Relaxed structures: Ta4CuGa

In Ta4CuGa, every Ta atom was replaced by Nb, Hf or W. Each began in the structure of Ta4CuGa, and the atoms and the lattice relaxed within its symmetry.

Ta4CuGa (I422), relaxed in r2SCAN-L (VASP):
{"group": "I422", "cell": {"a": 6.268, "c": 5.021}, "sites": [["Cu", "2a", 0, 0, 0], ["Ga", "2b", 0, 0, 0.5], ["Ta", "8j", 0.1559, 0.3441, 0.25]]}

Ta4CuGa (I422), relaxed in LDA (SIESTA):
{"group": "I422", "cell": {"a": 6.149, "c": 4.961}, "sites": [["Cu", "2a", 0, 0, 0], ["Ga", "2b", 0, 0, 0.5], ["Ta", "8j", 0.1553, 0.3447, 0.25]]}

Nb4CuGa (I422), relaxed in PBEsol (our DFT code):
{"group": "I422", "cell": {"a": 6.195, "c": 5.06}, "sites": [["Cu", "2a", 0, 0, 0], ["Ga", "2b", 0, 0, 0.5], ["Nb", "8j", 0.1536, 0.3464, 0.25]]}

Nb4CuGa (I422), relaxed in r2SCAN-L (VASP):
{"group": "I422", "cell": {"a": 6.253, "c": 5.103}, "sites": [["Cu", "2a", 0, 0, 0], ["Ga", "2b", 0, 0, 0.5], ["Nb", "8j", 0.1542, 0.3458, 0.25]]}

Nb4CuGa (I422), relaxed in HSE06 (our DFT code):
{"group": "I422", "cell": {"a": 6.232, "c": 5.084}, "sites": [["Cu", "2a", 0, 0, 0], ["Ga", "2b", 0, 0, 0.5], ["Nb", "8j", 0.154, 0.346, 0.25]]}

Hf4CuGa (I422), relaxed in PBEsol (our DFT code):
{"group": "I422", "cell": {"a": 6.749, "c": 4.861}, "sites": [["Cu", "2a", 0, 0, 0], ["Ga", "2b", 0, 0, 0.5], ["Hf", "8j", 0.1529, 0.3471, 0.25]]}

Hf4CuGa (I422), relaxed in r2SCAN-L (VASP):
{"group": "I422", "cell": {"a": 6.769, "c": 4.964}, "sites": [["Cu", "2a", 0, 0, 0], ["Ga", "2b", 0, 0, 0.5], ["Hf", "8j", 0.1532, 0.3468, 0.25]]}

Hf4CuGa (I422), relaxed in HSE06 (our DFT code):
{"group": "I422", "cell": {"a": 6.908, "c": 4.848}, "sites": [["Cu", "2a", 0, 0, 0], ["Ga", "2b", 0, 0, 0.5], ["Hf", "8j", 0.1508, 0.3492, 0.25]]}

W4CuGa (I422), unstable to distortion according to a learned potential, relaxed in PBEsol (our DFT code):
{"group": "I422", "cell": {"a": 5.985, "c": 4.903}, "sites": [["Cu", "2a", 0, 0, 0], ["Ga", "2b", 0, 0, 0.5], ["W", "8j", 0.1522, 0.3478, 0.25]]}

W4CuGa (I422), unstable to distortion according to a learned potential, relaxed in r2SCAN-L (VASP):
{"group": "I422", "cell": {"a": 6.028, "c": 4.946}, "sites": [["Cu", "2a", 0, 0, 0], ["Ga", "2b", 0, 0, 0.5], ["W", "8j", 0.1519, 0.3481, 0.25]]}

W4CuGa (I422), unstable to distortion according to a learned potential, relaxed in HSE06 (our DFT code):
{"group": "I422", "cell": {"a": 5.991, "c": 4.944}, "sites": [["Cu", "2a", 0, 0, 0], ["Ga", "2b", 0, 0, 0.5], ["W", "8j", 0.1511, 0.3489, 0.25]]}

W4CuGa (I422), unstable to distortion according to a learned potential, relaxed in LDA (SIESTA):
{"group": "I422", "cell": {"a": 5.946, "c": 4.886}, "sites": [["Cu", "2a", 0, 0, 0], ["Ga", "2b", 0, 0, 0.5], ["W", "8j", 0.1517, 0.3483, 0.25]]}

Hf4CuGa (I422), held on the lattice of Ta4CuGa, relaxed in r2SCAN (our DFT code):
{"group": "I422", "cell": {"a": 6.252, "c": 5.014}, "sites": [["Cu", "2a", 0, 0, 0], ["Ga", "2b", 0, 0, 0.5], ["Hf", "8j", 0.1548, 0.3452, 0.25]]}

Hf4CuGa (I422), held on the lattice of Ta4CuGa, relaxed in PBEsol (our DFT code):
{"group": "I422", "cell": {"a": 6.214, "c": 4.995}, "sites": [["Cu", "2a", 0, 0, 0], ["Ga", "2b", 0, 0, 0.5], ["Hf", "8j", 0.1546, 0.3454, 0.25]]}

Hf4CuGa (I422), held on the lattice of Ta4CuGa, relaxed in r2SCAN-L (VASP):
{"group": "I422", "cell": {"a": 6.269, "c": 5.021}, "sites": [["Cu", "2a", 0, 0, 0], ["Ga", "2b", 0, 0, 0.5], ["Hf", "8j", 0.1551, 0.3449, 0.25]]}

Hf4CuGa (I422), held on the lattice of Ta4CuGa, relaxed in HSE06 (our DFT code):
{"group": "I422", "cell": {"a": 6.268, "c": 5.009}, "sites": [["Cu", "2a", 0, 0, 0], ["Ga", "2b", 0, 0, 0.5], ["Hf", "8j", 0.1541, 0.3459, 0.25]]}
